Relaxed structures: Cmcm NiB(010) on P42/mnm MgF2(100)

3 cells of NiB(010) on 2 of MgF2(100), with [100] along [001]; the film is strained by +4.1% and +3.3% in the plane and −2.3% along its normal. The learned potential PET-MAD placed the film on the substrate, for up to three pairs of terminations. DFT then relaxed up to 6 Å on each side of the interface, with the rest of the substrate held and the rest of the film rigid, and the same atoms of each slab alone.

The strained slab of Cmcm NiB(010) alone (18 B and 18 Ni atoms), relaxed in r2SCAN+rVV10:
36
Lattice="3.0267 0 0 0 9.1727 0 0 0 22.4" pbc="T T F"
Ni 1.511 1.335 6.747
Ni 1.515 4.393 6.748
Ni 1.514 7.452 6.748
B 0.003 2.864 7.122
B 0.003 5.922 7.122
B 0.003 8.98 7.122
B 3.026 1.336 8.072
B 0.002 4.393 8.072
B 0.001 7.451 8.072
Ni 1.518 2.864 8.707
Ni 1.517 5.922 8.707
Ni 1.518 8.98 8.707
Ni 0.004 1.336 10.147
Ni 0.004 4.393 10.147
Ni 0.004 7.45 10.147
B 1.515 2.864 10.727
B 1.515 5.921 10.727
B 1.515 8.979 10.727
B 1.517 1.335 11.675
B 1.517 4.393 11.675
B 1.517 7.45 11.675
Ni 0 2.863 12.234
Ni 0 5.921 12.234
Ni 0 8.978 12.234
Ni 1.514 1.335 13.691
Ni 1.514 4.392 13.691
Ni 1.514 7.45 13.691
B 0.007 2.865 14.302
B 0.007 5.923 14.302
B 0.007 8.98 14.302
B 0.004 1.337 15.263
B 0.004 4.394 15.263
B 0.004 7.452 15.263
Ni 1.521 2.865 15.652
Ni 1.521 5.922 15.652
Ni 1.521 8.98 15.652
